Relaxed structures: Ti3Mn on amorphous ZrO2

The learned potential PET-MAD made the oxide and the electrode by melting and quenching. DFT then relaxed the atoms toward forces of 0.1 eV/Å.

A periodic stack of oxide and electrode (Mn19O84Ti56Zr42), relaxed in r2SCAN:
201
Lattice="10.5 0 0 0 10.5 0 0 0 25.1319" pbc="T T T"
Zr 3.423 2.007 0.083
O 2.891 7.051 0.205
Zr 0.805 6.014 0.383
Zr 9.19 9.299 0.65
O 2.842 0.091 0.722
O 7.789 7.625 0.782
Zr 9.67 2.309 0.957
O 0.082 0.434 1.101
O 0.268 4.142 1.057
Zr 6.585 1.052 1.195
O 5.013 2.594 1.343
O 10.492 7.735 1.259
O 4.825 8.373 1.371
O 7.748 2.787 1.559
O 4.634 5.533 1.798
O 2.377 2.353 1.917
O 7.572 9.836 1.887
Zr 6.441 4.444 2.009
O 1.81 5.939 2.228
Zr 6.614 8.022 2.353
Zr 1.633 0.148 2.499
O 2.286 8.726 2.5
Zr 3.58 7.129 2.639
O 7.285 6.031 2.823
O 10.237 2.407 2.991
Zr 1.056 4.061 2.999
O 5.711 0.874 3.121
Zr 4.067 2.421 3.342
Zr 0.664 7.527 3.34
O 10.123 5.702 3.404
O 0.038 9.552 3.483
O 5.637 3.759 3.757
O 5.144 7.571 3.825
O 2.775 0.915 4.043
O 2.881 4.002 3.993
O 7.702 8.187 4.188
O 8.399 0.756 4.326
O 2.356 7.049 4.512
O 8.126 4.088 4.615
Zr 8.511 6.106 4.629
Zr 9.336 2.522 4.935
O 0.503 3.77 5.018
Zr 6.36 0.734 5.057
Zr 9.129 9.454 5.093
O 10.111 7.566 5.189
O 4.826 2.059 5.476
Zr 5.98 8.054 5.697
O 4.808 9.88 5.663
O 6.596 5.975 5.784
Zr 6.178 3.902 5.869
Zr 2.19 4.526 5.922
O 1.565 9.854 6.005
O 7.437 2.201 6.153
O 7.299 9.776 6.203
Zr 3.218 0.636 6.258
O 4.238 4.548 6.527
Zr 2.241 7.969 6.473
O 10.085 1.414 6.684
O 2.391 2.575 6.657
O 4.235 7.458 6.748
O 1.19 6.164 6.766
Ti 9.914 7.417 7.272
Ti 7.476 6.244 7.609
Ti 0.402 10.213 7.625
Ti 8.481 2.111 7.839
Ti 0.898 2.538 8.027
Ti 7.597 9.098 8.027
Ti 3.79 3.158 8.072
Ti 4.412 5.902 8.058
Ti 4.661 8.754 8.352
Mn 8.975 4.489 8.476
Ti 0.981 5.53 8.622
Mn 3.119 0.092 9.138
Ti 5.327 1.18 9.252
Ti 6.816 3.895 9.288
Ti 1.485 8.29 9.579
Ti 9.055 6.505 9.792
Mn 2.497 4.596 9.892
Mn 3.436 6.811 9.886
Ti 6.169 6.874 9.941
Ti 9.347 9.107 9.981
Ti 0.214 0.77 10.241
Ti 10.182 3.52 10.33
Ti 7.888 1.266 10.4
Ti 2.635 2.103 10.394
Mn 4.133 8.857 10.623
Ti 4.457 4.446 10.745
Ti 6.459 9.403 10.896
Ti 0.46 6.009 11.68
Ti 7.994 4.851 11.771
Ti 1.987 9.892 11.871
Ti 4.67 0.721 11.975
Mn 10.45 8.431 12.025
Ti 6.089 2.937 12.144
Mn 2.142 4.186 12.149
Ti 3.05 6.788 12.212
Mn 8.834 2.567 12.258
Ti 8.291 7.607 12.322
Ti 0.895 2.019 12.605
Ti 5.834 6.726 12.565
Ti 9.108 10.325 12.55
Mn 4.133 9.041 12.766
Mn 7.214 1.255 13.048
Mn 3.431 2.753 13.001
Mn 10.116 4.01 13.269
Ti 4.551 4.835 13.895
Ti 6.412 9.388 13.863
Mn 0.619 10.47 13.878
Ti 1.301 8.236 14.178
Ti 1.719 5.359 14.322
Ti 9.494 6.19 14.285
Ti 2.943 0.258 14.356
Ti 7.488 3.999 14.491
Ti 5.48 1.787 14.669
Ti 4.229 7.673 14.743
Ti 9.199 1.65 14.86
Ti 1.36 2.548 15.05
Ti 9.132 8.899 15.149
Ti 6.79 6.612 15.195
Mn 3.654 3.3 15.456
Mn 10.055 4.231 15.573
Mn 7.534 0.085 15.681
Mn 4.784 9.946 15.678
Mn 3.03 6.208 16.147
Ti 0.665 0.004 16.354
Mn 7.883 2.941 16.704
Ti 5.5 4.299 16.725
Ti 0.661 7.076 16.658
Ti 3.111 1.447 16.912
Ti 1.949 4.423 16.943
Ti 8.5 5.24 16.988
Ti 6.541 8.78 16.985
Ti 2.973 8.947 17.017
Ti 5.904 1.052 17.288
Ti 10.213 2.622 17.402
Ti 8.648 0.364 17.758
O 6.437 2.88 18.051
O 0.077 0.683 18.244
O 4.779 4.911 18.526
O 0.349 7.209 18.624
O 3.17 1.873 18.83
O 1.911 4.63 18.906
Zr 3.179 6.363 18.948
O 6.648 8.222 18.889
O 8.529 5.491 19.082
Zr 6.521 6.159 19.082
O 2.792 8.555 19.051
Zr 0.547 9.239 19.09
O 5.374 0.783 19.185
O 10.179 3.348 19.304
O 8.026 1.194 19.517
Zr 4.869 2.997 19.536
Zr 8.076 3.18 19.536
Zr 3.569 10.402 19.57
Zr 0.114 5.517 19.749
Zr 1.549 2.672 19.91
O 8.983 9.339 19.867
Zr 6.912 10.001 19.945
O 4.811 6.773 20.214
O 6.432 4.357 20.399
O 1.909 0.639 20.685
O 1.973 6.364 20.68
O 3.311 3.426 20.881
O 5.101 9.609 21.13
O 5.734 2.141 21.242
O 0.701 8.862 21.316
O 0.806 3.847 21.575
O 9.972 6.465 21.626
O 8.595 3.09 21.664
Zr 5.204 7.685 21.906
Zr 9.115 8.89 21.877
O 7.303 7.75 21.969
O 7.431 10.497 22.093
Zr 1.494 7.275 22.35
Zr 6.133 3.831 22.477
O 10.027 0.222 22.591
Zr 1.563 0.125 22.725
O 3.395 7.793 22.713
Zr 5.422 0.773 22.79
Zr 2.63 3.817 22.795
Zr 9.684 4.643 22.804
O 4.537 5.109 22.807
O 7.647 5.166 22.81
Zr 8.591 1.568 23.035
O 3.6 10.377 23.167
O 4.35 2.528 23.344
O 1.327 5.508 23.493
O 1.869 1.987 23.617
O 6.775 2.246 23.643
O 8.959 8.553 23.908
O 1.505 8.966 23.892
O 5.531 7.462 24.01
O 9.669 2.975 24.103
Zr 7.611 6.825 24.069
O 9.485 5.897 24.458
Zr 3.582 8.972 24.798
O 5.348 0.311 24.89
O 3.091 4.137 24.875
Zr 4.441 5.715 24.864
O 8.396 0.759 25.067
O 6.408 5.148 25.115

A periodic stack of oxide and electrode (Mn19O84Ti56Zr42), relaxed in r2SCAN:
201
Lattice="10.5 0 0 0 10.5 0 0 0 25.3548" pbc="T T T"
Zr 6.657 5.893 0.108
O 2.571 8.908 0.303
O 7.39 10.106 0.34
O 2.604 1.484 0.423
Zr 1.744 3.44 0.385
Zr 9.125 3.463 0.58
O 10.482 7.353 1.082
Zr 9.044 9.043 1.13
O 0.066 2.109 1.182
O 3.001 6.591 1.173
O 0.248 4.665 1.332
O 5.375 1.452 1.404
O 7.689 2.28 1.383
O 8.09 5.057 1.591
O 5.547 5.422 1.856
O 0.412 9.68 1.997
O 3.021 3.601 2.108
Zr 1.953 8.399 2.139
Zr 3.548 1.455 2.338
O 3.465 9.891 2.438
O 8.443 7.711 2.607
Zr 3.66 5.513 2.7
Zr 9.967 6.134 2.677
O 8.574 10.45 2.678
Zr 6.785 1.031 2.831
Zr 10.388 1.023 2.889
O 6.134 9.491 3.247
Zr 6.941 4.708 3.307
O 1.505 6.463 3.31
O 1.841 1.348 3.572
O 9.38 2.35 3.934
O 4.066 7.202 3.881
O 4.866 1.129 3.995
O 6.839 2.774 3.992
O 8.916 4.923 4.027
Zr 7.496 8.483 4.312
O 2.085 8.986 4.317
Zr 4.293 9.303 4.276
O 4.94 4.545 4.365
O 6.894 6.371 4.497
O 9.948 7.242 4.664
O 10.332 0.191 5.062
Zr 1.448 7.278 5.343
O 7.891 10.195 5.441
Zr 1.772 0.498 5.472
Zr 5.407 2.64 5.562
O 5.657 8.368 5.559
Zr 5.03 6.265 5.694
Zr 9.194 1.981 5.828
O 3.403 2.104 5.856
O 2.821 5.779 5.897
Zr 8.884 5.835 5.885
O 0.813 2.325 6.227
O 3.556 10.028 6.216
O 8.075 7.705 6.4
Zr 2.437 3.793 6.495
O 7.229 2.317 6.747
O 9.283 3.938 6.662
Zr 9.304 9.403 6.731
O 0.332 6.082 6.848
O 0.808 8.85 6.756
O 6.752 5.241 6.941
Ti 5.206 9.181 7.312
O 9.667 0.753 7.616
Ti 3.732 1.147 7.612
Ti 2.51 9.169 7.879
Ti 2.979 6.311 7.992
Ti 7.191 6.938 8.072
Ti 6.358 1.299 8.219
Ti 0.872 1.864 8.219
Ti 7.891 3.822 8.227
Ti 0.073 4.636 8.264
Ti 5.243 4.743 8.326
Ti 0.396 7.496 8.446
Mn 4.982 7.345 8.92
Mn 2.307 3.735 9.051
Ti 9.328 0.248 9.517
Mn 8.949 8.369 9.569
Ti 4.622 10.269 9.709
Ti 4.337 2.516 9.928
Ti 8.907 5.906 9.971
Ti 6.872 9.078 9.97
Ti 2.148 0.514 10.234
Ti 2.964 8.035 10.214
Mn 6.675 3.829 10.405
Ti 9.685 3.004 10.51
Ti 3.665 5.274 10.691
Ti 0.902 5.73 10.77
Ti 6.283 6.11 10.773
Ti 6.978 1.571 10.89
Ti 0.295 8.626 11.057
Ti 1.921 3.27 11.376
Mn 8.408 4.628 11.895
Mn 8.844 10.334 11.884
Ti 4.98 8.061 12.04
Ti 8.315 7.598 12.13
Ti 4.262 0.504 12.192
Mn 2.452 9.522 12.348
Ti 0.337 0.98 12.451
Ti 5.41 3.597 12.489
Ti 2.461 7.062 12.724
Ti 6.819 9.974 12.708
Mn 0.155 3.648 12.755
Mn 10.379 6.401 12.893
Ti 8.294 2.409 13.177
Mn 0.615 9.089 13.355
Mn 7.359 5.504 13.542
Ti 2.865 2.293 13.783
Ti 1.907 4.861 14.154
Ti 4.862 5.934 14.25
Ti 5.723 1.487 14.41
Ti 3.972 8.837 14.385
Ti 8.928 10.377 14.547
Ti 9.559 4.624 14.569
Ti 9.391 7.518 14.596
Ti 6.616 8.126 14.684
Mn 6.527 3.866 14.853
Mn 1.51 7.528 14.985
Ti 1.841 10.47 14.977
Ti 0.203 2.125 15.283
Mn 4.121 3.554 15.299
Mn 8.184 2.442 15.558
Mn 6.81 10.351 15.84
Mn 3.072 6.177 15.876
Ti 7.457 5.73 15.994
Mn 10.499 9.426 16.139
Mn 3.121 1.806 16.375
Ti 4.554 10.454 16.612
Ti 4.927 7.495 16.742
Ti 0.493 6.51 16.802
Ti 8.34 8.527 16.813
Ti 2.006 3.787 16.962
Ti 2.311 8.71 16.98
Ti 6.482 1.992 17.137
Ti 4.741 4.606 17.103
Ti 9.483 3.666 17.272
Ti 9 0.616 17.422
Ti 1.333 0.894 17.854
O 4.379 8.987 18.031
O 0.623 4.818 18.17
O 1.422 7.528 18.386
O 5.831 3.43 18.465
O 3.305 4.126 18.64
O 8.318 9.326 18.576
Zr 6.298 9.841 18.907
Zr 4.102 2.127 18.97
O 8.607 4.02 18.975
Zr 2.652 6.026 19.059
Zr 10.383 8.916 19.087
O 10.125 0.657 19.157
O 9.557 6.961 19.571
O 2.201 1.295 19.67
Zr 3.022 9.431 19.694
Zr 10.122 5.062 20.009
O 4.53 0.232 20.056
O 3.677 7.439 20.139
O 6.504 7.814 20.12
Zr 6.865 3.816 20.234
O 6.909 0.156 20.69
O 1.482 5.666 20.744
O 1.289 9.17 20.672
Zr 8.785 0.807 20.752
O 5.296 2.577 21.006
Zr 8.237 7.425 21.132
O 9.186 9.271 21.081
O 5.666 5.126 21.315
O 8.426 5.235 21.326
O 8.052 2.605 21.421
O 0.185 3.459 21.395
Zr 1.615 1.843 21.481
Zr 5.108 7.184 21.579
O 2.823 3.422 21.831
Zr 5.359 0.649 22.036
O 10.478 0.773 22.185
O 4.987 9.045 22.4
O 3.012 0.788 22.537
O 9.967 7.328 22.482
Zr 0.312 9.206 22.589
Zr 1.58 4.876 22.714
O 6.982 7.41 22.732
Zr 9.131 3.797 22.844
Zr 4.634 3.945 22.811
O 3.661 6.137 22.781
O 7.016 0.195 23.226
O 2.196 8.814 23.314
O 5.263 2.133 23.573
O 0.365 3.516 24.106
O 5.92 4.638 24.223
Zr 6.479 8.882 24.166
O 8.259 2.547 24.274
O 3 4.091 24.326
O 1.339 6.249 24.264
Zr 9.874 6.802 24.445
Zr 3.049 10.486 24.442
O 8.643 5.144 24.453
Zr 3.108 7.233 24.534
O 9.968 9.043 24.472
O 4.934 10.27 24.682
O 5.215 7.363 24.908
Zr 6.66 1.42 24.961
O 7.904 7.583 25.243

A periodic stack of oxide and electrode (Mn19O84Ti56Zr42), relaxed in r2SCAN:
201
Lattice="10.5 0 0 0 10.5 0 0 0 24.8619" pbc="T T T"
O 2.715 2.134 0.159
Zr 7.395 9.513 0.177
O 9.199 3.29 0.302
Zr 3.778 4.052 0.272
O 5.53 5.216 0.314
Zr 7.37 2.177 0.415
O 5.257 2.353 0.648
O 1.476 8.209 0.559
O 9.356 8.864 0.893
O 0.653 0.725 1.001
O 2.746 5.68 0.996
O 8.349 0.621 1.297
O 8.024 5.701 1.267
O 5.879 10.467 1.29
Zr 5.77 6.825 1.542
O 3.215 10.405 1.548
O 0.076 5.851 1.659
O 0.969 3.339 1.751
O 4.372 8.164 1.953
Zr 2.283 1.703 2.331
O 7.32 3.155 2.268
Zr 9.306 4.057 2.342
O 3.605 3.521 2.359
Zr 9.143 7.254 2.419
Zr 2.117 8.755 2.439
O 7.212 8.067 2.456
Zr 9.793 0.125 2.599
Zr 1.929 5.019 2.781
Zr 5.512 2.641 3.137
O 0.058 8.686 3.06
Zr 5.061 9.868 3.092
O 5.635 6.023 3.319
O 1.422 0.148 3.43
O 9.741 2.112 3.357
O 1.961 7.007 3.413
O 3.993 1.125 3.569
O 8.482 5.495 3.61
O 6.432 0.915 3.81
O 0.255 4.516 4.084
O 3.417 9.077 4.216
O 2.083 2.475 4.398
O 8.913 10.222 4.428
O 2.99 5.153 4.529
Zr 6.719 7.034 4.608
O 8.944 7.535 4.659
O 6.053 8.963 4.706
O 5.387 3.522 4.843
Zr 0.19 2.538 5.136
Zr 2.574 0.194 5.34
Zr 2.824 7.062 5.351
Zr 7.173 0.025 5.509
Zr 9.535 5.644 5.478
Zr 10.03 9.016 5.693
Zr 3.441 3.667 5.779
O 9.055 3.616 5.921
O 1.623 8.824 5.938
O 0.589 0.66 5.999
O 7.364 5.739 6.035
O 4.833 6.982 6.032
O 0.814 6.489 6.361
O 3.291 1.737 6.643
O 6.725 1.686 6.586
Zr 6.973 3.749 6.599
O 1.298 3.608 6.796
O 8.744 10.398 7.019
Ti 5.243 8.678 7.162
O 4.957 3.803 7.295
Ti 4.923 1.088 7.472
Ti 4.373 5.767 7.736
Ti 1.716 5.349 7.796
Ti 0.008 0.435 7.942
Ti 9.958 3.501 7.861
Ti 7.363 6.481 7.902
Ti 1.733 8.496 7.976
Ti 7.915 1.441 8.273
Ti 9.976 6.668 8.306
Ti 2.321 2.471 8.443
Ti 7.977 9.086 8.357
Mn 3.809 9.63 8.725
Ti 5.317 3.339 9.233
Ti 7.999 4.202 9.411
Mn 3.56 7.285 9.363
Mn 5.704 7.996 9.474
Ti 5.951 0.29 9.79
Mn 5.676 5.783 9.755
Ti 2.059 0.06 9.949
Mn 1.002 6.81 9.945
Mn 3.798 1.702 10.074
Ti 10.222 9.07 10.151
Ti 0.056 1.918 10.345
Ti 3.179 4.842 10.341
Mn 8.765 0.26 10.456
Ti 0.209 4.637 10.481
Ti 8.187 6.411 10.553
Ti 7.787 2.138 11.173
Ti 2.315 8.035 11.226
Ti 7.189 8.708 11.152
Mn 6.286 4.712 11.431
Ti 4.409 9.544 11.482
Ti 5.247 2.395 12.027
Ti 4.9 6.684 12.121
Ti 10.139 7.029 12.101
Ti 2.31 2.377 12.157
Mn 6.662 0.297 12.296
Ti 8.646 4.44 12.452
Ti 1.234 10.26 12.601
Mn 0.654 3.955 12.938
Mn 3.852 4.268 12.871
Ti 1.96 5.888 12.902
Ti 8.838 9.842 12.9
Ti 9.832 1.943 13.188
Ti 7.523 6.826 13.273
Mn 5.902 9.057 13.45
Ti 4.108 0.549 13.911
Ti 3.349 8.342 13.915
Ti 6.346 4.266 14.093
Ti 6.933 1.145 14.441
Ti 0.282 8.439 14.424
Mn 4.297 2.948 14.538
Mn 3.911 5.687 14.492
Ti 10.021 5.724 14.505
Ti 1.498 1.371 14.883
Mn 5.623 7.047 14.915
Ti 1.851 3.905 15.078
Mn 9.627 3.42 15.151
Ti 7.654 8.655 15.211
Ti 9.529 0.193 15.656
Mn 5.078 9.58 15.774
Ti 1.898 6.649 15.909
Ti 7.744 5.817 16.018
Ti 2.321 9.577 16.24
Mn 3.936 7.534 16.313
Ti 7.555 3.002 16.423
Ti 4.898 1.638 16.459
Ti 4.947 4.887 16.591
Mn 10.437 2.132 16.734
Ti 9.753 7.72 16.857
Ti 6.988 10.405 17.062
Ti 10.069 4.594 17.162
Ti 2.071 1.811 17.712
O 6.084 3.358 17.738
O 1.051 6.156 17.714
Ti 5.95 7.467 17.698
O 3.335 4.414 17.992
O 2.214 10.186 18.092
O 4.07 1.604 18.268
Zr 4.295 9.793 18.501
Zr 3.179 6.42 18.656
O 10.191 8.371 18.712
Zr 7.373 4.884 18.777
O 6.493 9.551 18.751
Zr 0.32 10.34 18.989
Zr 4.559 3.472 19.223
O 9.435 4.641 19.209
O 4.63 7.814 19.325
O 6.928 6.782 19.504
Zr 8.141 8.571 19.508
Zr 0.128 6.417 19.57
O 1.489 1.658 19.721
Zr 0.066 3.094 20.085
O 1.896 7.347 20.137
O 9.1 10.25 20.35
O 6.225 3.903 20.465
O 1.141 4.769 20.535
O 3.949 5.39 20.57
O 3.981 10.321 20.602
O 9.253 7.22 20.813
O 3.737 2.75 20.947
O 1.308 9.901 20.875
Zr 5.502 6.68 21.03
O 9.159 2.486 21.279
O 6.608 1.089 21.355
O 6.989 8.636 21.436
Zr 2.503 0.987 21.559
Zr 2.224 8.287 21.915
Zr 8.557 0.771 22.029
O 4.303 8.021 21.959
Zr 5.429 9.89 21.989
Zr 5.655 2.786 22.111
Zr 2.547 4.448 22.052
O 1.445 2.628 22.288
O 7.005 6.099 22.382
Zr 8.611 7.539 22.659
O 4.401 1.177 22.826
O 2.29 6.374 22.836
O 4.25 4.024 23.14
O 0.4 8.006 23.07
O 8.823 9.45 23.317
O 2.262 10.076 23.262
O 10.198 1.035 23.452
O 7.006 3.406 23.539
O 9.463 5.983 23.747
O 7.207 0.752 23.814
O 5.318 9.466 23.94
O 1.575 4.357 24.051
Zr 7.523 5.277 24.253
Zr 0.28 9.697 24.29
Zr 0.653 2.539 24.506
Zr 0.995 6.368 24.505
O 7.173 7.534 24.525
Zr 4.316 0.513 24.82

A periodic stack of oxide and electrode (Mn19O84Ti56Zr42), relaxed in r2SCAN:
201
Lattice="10.5 0 0 0 10.5 0 0 0 24.631" pbc="T T T"
O 5.559 4.467 0.045
Zr 7.206 5.801 0.077
O 8.175 3.542 0.282
Zr 6.396 2.477 0.434
Zr 3.41 9.824 0.374
O 7.45 0.474 0.457
Zr 3.665 6.298 0.465
O 9.931 1.857 1.15
O 7.869 7.748 1.121
O 4.657 1.98 1.417
O 0.061 4.373 1.398
O 3.077 8.01 1.437
O 9.953 9.623 1.387
O 2.192 0.343 1.557
O 2.872 4.827 1.809
O 0.036 7.131 1.79
O 5.058 9.568 1.825
O 7.656 5.18 1.996
O 5.097 6.565 2.132
O 7.088 2.275 2.427
Zr 8.829 3.409 2.441
Zr 0.503 0.668 2.524
Zr 1.074 5.634 2.721
Zr 3.561 2.919 2.789
Zr 9.082 8.271 2.89
Zr 6.163 0.394 2.989
Zr 4.213 8.039 3.247
O 7.912 9.899 3.218
Zr 6.308 5.586 3.444
O 1.783 2.133 3.458
O 4.952 4.066 3.716
O 9.666 1.928 3.765
O 10.088 4.516 3.796
O 2.488 7.241 3.984
O 0.044 9.745 3.95
O 4.655 1.544 4.112
O 7.689 6.992 4.111
O 10.335 6.987 4.241
O 7.585 4.18 4.441
O 2.1 4.579 4.404
O 5.42 9.333 4.391
O 5.056 6.663 4.811
O 6.972 1.061 4.891
Zr 0.691 3.084 4.981
Zr 8.85 0.335 5.116
Zr 6.056 2.866 5.144
Zr 9.073 5.697 5.281
Zr 1.002 8.349 5.315
O 8.707 8.839 5.596
O 2.689 9.66 5.626
Zr 3.334 5.584 5.678
Zr 6.657 7.886 5.939
O 0.134 1.334 6.025
Zr 4.758 10.499 6.118
O 4.812 4.189 6.327
O 10.276 4.406 6.467
O 1.948 6.893 6.542
O 7.465 5.696 6.625
Ti 1.846 0.576 6.814
O 4.828 8.438 6.828
O 5.391 1.815 6.862
Ti 2.933 8.462 7.403
Ti 3.662 2.779 7.529
Ti 9.172 8.769 7.526
Ti 5.937 5.053 7.702
Ti 9.716 1.233 7.786
Ti 8.667 4.138 7.801
Ti 1.049 3.882 8.105
Ti 0.679 6.783 8.13
Mn 7.901 6.783 8.237
Ti 6.821 1.718 8.262
Mn 0.948 9.391 8.615
Mn 7.213 9.86 8.594
Ti 5.229 7.821 8.703
Mn 1.29 1.232 8.98
Ti 3.536 0.265 9.234
Ti 3.306 5.452 9.238
Mn 7.048 3.777 9.394
Mn 2.59 2.984 9.664
Mn 7.465 8.139 9.835
Ti 9.092 10.44 10.013
Ti 10.005 2.775 10.103
Mn 1.058 5.304 10.131
Ti 2.494 8.128 10.086
Ti 4.943 2.951 10.228
Ti 9.08 5.504 10.17
Ti 6.125 5.752 10.427
Ti 10.124 7.961 10.472
Ti 5.943 10.022 10.696
Ti 1.191 0.403 11.088
Mn 4.913 7.469 11.13
Ti 7.551 1.918 11.17
Ti 3.855 4.994 11.919
Ti 1.632 3.363 12.001
Ti 3.763 1.141 12.113
Ti 7.646 7.543 12.193
Mn 9.901 1.532 12.364
Mn 9.919 3.946 12.398
Mn 9.721 6.279 12.445
Ti 1.583 6.44 12.382
Ti 7.635 4.581 12.49
Ti 3.735 8.702 12.508
Ti 8.683 10.014 12.628
Ti 0.844 9.003 12.914
Ti 5.586 2.935 13.024
Ti 5.494 6.444 13.465
Ti 5.978 0.023 13.56
Ti 8.191 2.212 13.872
Ti 1.251 0.878 14.105
Mn 0.292 2.783 14.424
Ti 3.155 3.006 14.413
Mn 1.16 5.226 14.536
Ti 9.8 7.502 14.538
Mn 7.647 6.448 14.574
Mn 1.94 7.949 14.744
Mn 9.375 0.214 14.776
Ti 3.384 10.082 14.758
Ti 9.432 4.646 14.898
Ti 3.3 5.839 14.922
Mn 5.087 1.62 15.054
Ti 6.494 4.357 15.109
Mn 4.704 8.19 15.086
Ti 7.242 8.713 15.096
Ti 0.517 9.446 16.09
Ti 7.127 1.43 16.178
Ti 9.902 1.818 16.367
Ti 1.646 3.863 16.458
Ti 5.542 6.619 16.546
Ti 2.773 1.354 16.694
Ti 0.888 6.444 16.735
Ti 5.329 10.009 16.712
Ti 4.722 3.218 16.841
Ti 8.444 6.855 16.912
Ti 3.135 8.071 16.873
Ti 8.478 9.669 17.324
O 6.731 2.698 17.831
O 10.368 2.56 18.101
O 10.396 9.884 18.087
O 9.862 6.123 18.232
O 6.974 6.239 18.155
O 4.53 7.306 18.193
O 1.741 7.528 18.442
O 2.068 1.125 18.5
O 1.774 4.725 18.458
O 4.466 4.407 18.582
O 5.33 9.732 18.76
Zr 6.537 4.405 18.881
Zr 6.678 0.942 18.958
Zr 10.321 4.317 19.157
Zr 6.545 7.959 19.171
Zr 10.152 8.013 19.155
Zr 2.954 3.072 19.268
Zr 3.271 6.197 19.333
O 7.798 9.649 19.325
Zr 3.545 0.007 19.455
Zr 0.186 0.892 19.547
O 8.723 1.499 20.035
O 8.378 4.404 20.08
O 1.029 2.743 20.418
O 5.312 6.677 20.529
O 8.402 7.419 20.51
O 3.725 1.705 20.684
O 6.039 3.455 20.675
O 10.126 9.546 20.731
O 1.712 0.255 20.851
O 3.199 4.646 20.884
O 0.241 5.495 20.855
O 6.514 0.672 21.1
O 2.719 7.362 21.057
O 4.116 9.557 21.3
Zr 8.199 9.782 21.438
Zr 7.859 2.585 21.516
Zr 8.851 5.821 21.736
Zr 1.829 9.156 22.121
Zr 2.004 2.172 22.247
Zr 4.795 7.753 22.198
Zr 4.843 0.913 22.327
Zr 1.822 5.855 22.314
O 6.595 8.745 22.284
O 9.188 3.763 22.446
Zr 5.089 4.275 22.362
O 0.478 7.461 22.427
O 8.631 0.911 22.597
O 6.933 5.379 22.581
O 6.334 2.424 23.008
O 3.874 2.757 22.957
O 3.898 5.85 23.03
O 1.396 4.005 23.1
O 2.84 0.436 23.153
O 0.432 1.72 23.466
O 3.238 8.348 23.495
O 8.755 9.011 23.549
O 9.134 6.093 23.828
O 0.794 9.523 23.871
O 5.185 10.302 23.978
Zr 10.225 3.514 24.213
Zr 9.619 0.322 24.31
O 5.655 7.304 24.252
O 1.658 6.369 24.395
Zr 10.402 7.712 24.458
Zr 6.867 9.089 24.489
